Relaxed structures: Im-3m Ta(110) on P63/mmc La(0001)

8 cells of Ta(110) on 5 of La(0001), with [001] along [1-100]; the film is strained by +0.6% and −1.4% in the plane and +0.7% along its normal. The learned potential PET-MAD placed the film on the substrate, for up to three pairs of terminations. DFT then relaxed up to 6 Å on each side of the interface, with the rest of the substrate held and the rest of the film rigid, and the same atoms of each slab alone.

The interface (La20Ta40), relaxed in r2SCAN+rVV10:
60
Lattice="0 6.4957 0 -9.3757 -3.2478 0 0 0 33.6" pbc="T T F"
La -9.372 -1.089 6.54
La -5.621 -1.089 6.54
La -7.496 2.159 6.54
La -3.746 2.159 6.54
La -1.871 5.407 6.54
La -7.489 -0.012 9.309
La -3.738 -0.012 9.309
La -9.364 3.236 9.309
La -5.613 3.236 9.309
La -1.863 3.236 9.309
La -5.784 -0.949 12.21
La -0.227 2.33 12.197
La -7.684 2.297 12.415
La -3.944 2.312 12.447
La -2.04 5.551 12.422
La -8.236 0.327 15.179
La -0.861 0.562 15.219
La -6.468 3.769 15.225
La -4.489 0.354 15.263
La -2.664 3.706 15.282
Ta -8.334 -2.015 17.894
Ta -6.035 -0.336 17.948
Ta -1.343 -0.407 18.021
Ta -8.35 1.315 18.017
Ta -3.605 1.284 18.006
Ta -5.967 2.83 18.027
Ta -1.265 2.897 17.959
Ta -3.705 4.515 17.984
Ta -5.995 -1.981 20.267
Ta -8.34 -0.375 20.255
Ta -3.654 -0.367 20.276
Ta -5.998 1.254 20.276
Ta -1.308 1.265 20.27
Ta -8.343 2.892 20.268
Ta -3.656 2.884 20.276
Ta -1.306 4.503 20.273
Ta -8.341 -1.988 22.611
Ta -5.997 -0.364 22.611
Ta -1.309 -0.364 22.611
Ta -8.341 1.259 22.611
Ta -3.653 1.259 22.611
Ta -5.997 2.883 22.611
Ta -1.309 2.883 22.611
Ta -3.653 4.507 22.611
Ta -5.996 -1.989 24.984
Ta -8.34 -0.365 24.984
Ta -3.652 -0.365 24.984
Ta -5.996 1.259 24.984
Ta -1.308 1.258 24.984
Ta -8.34 2.882 24.984
Ta -3.652 2.882 24.984
Ta -1.308 4.506 24.984
Ta -8.335 -1.991 27.207
Ta -5.991 -0.367 27.207
Ta -1.303 -0.367 27.207
Ta -8.335 1.257 27.207
Ta -3.647 1.257 27.207
Ta -5.991 2.881 27.207
Ta -1.303 2.881 27.207
Ta -3.647 4.505 27.207

The strained slab of Im-3m Ta(110) alone (Ta40), relaxed in r2SCAN+rVV10:
40
Lattice="0 6.4957 0 -9.3757 -3.2478 0 0 0 22.4" pbc="T T F"
Ta -8.352 -2.002 6.617
Ta -6.01 -0.377 6.617
Ta -1.322 -0.378 6.617
Ta -8.352 1.246 6.617
Ta -3.664 1.246 6.617
Ta -6.009 2.87 6.617
Ta -1.322 2.87 6.617
Ta -3.665 4.494 6.617
Ta -6.009 -2.002 8.87
Ta -8.352 -0.378 8.87
Ta -3.665 -0.378 8.87
Ta -6.009 1.246 8.87
Ta -1.321 1.246 8.87
Ta -8.352 2.87 8.87
Ta -3.665 2.87 8.87
Ta -1.321 4.494 8.87
Ta -8.353 -2.002 11.202
Ta -6.009 -0.378 11.202
Ta -1.321 -0.378 11.202
Ta -8.353 1.246 11.202
Ta -3.665 1.246 11.202
Ta -6.009 2.87 11.202
Ta -1.321 2.87 11.202
Ta -3.665 4.494 11.202
Ta -6.008 -2.002 13.575
Ta -8.352 -0.379 13.575
Ta -3.664 -0.379 13.575
Ta -6.008 1.245 13.575
Ta -1.32 1.245 13.575
Ta -8.352 2.869 13.575
Ta -3.664 2.869 13.575
Ta -1.32 4.493 13.575
Ta -8.347 -2.004 15.798
Ta -6.003 -0.38 15.798
Ta -1.315 -0.38 15.798
Ta -8.347 1.244 15.798
Ta -3.659 1.244 15.798
Ta -6.003 2.868 15.798
Ta -1.315 2.868 15.798
Ta -3.659 4.491 15.798
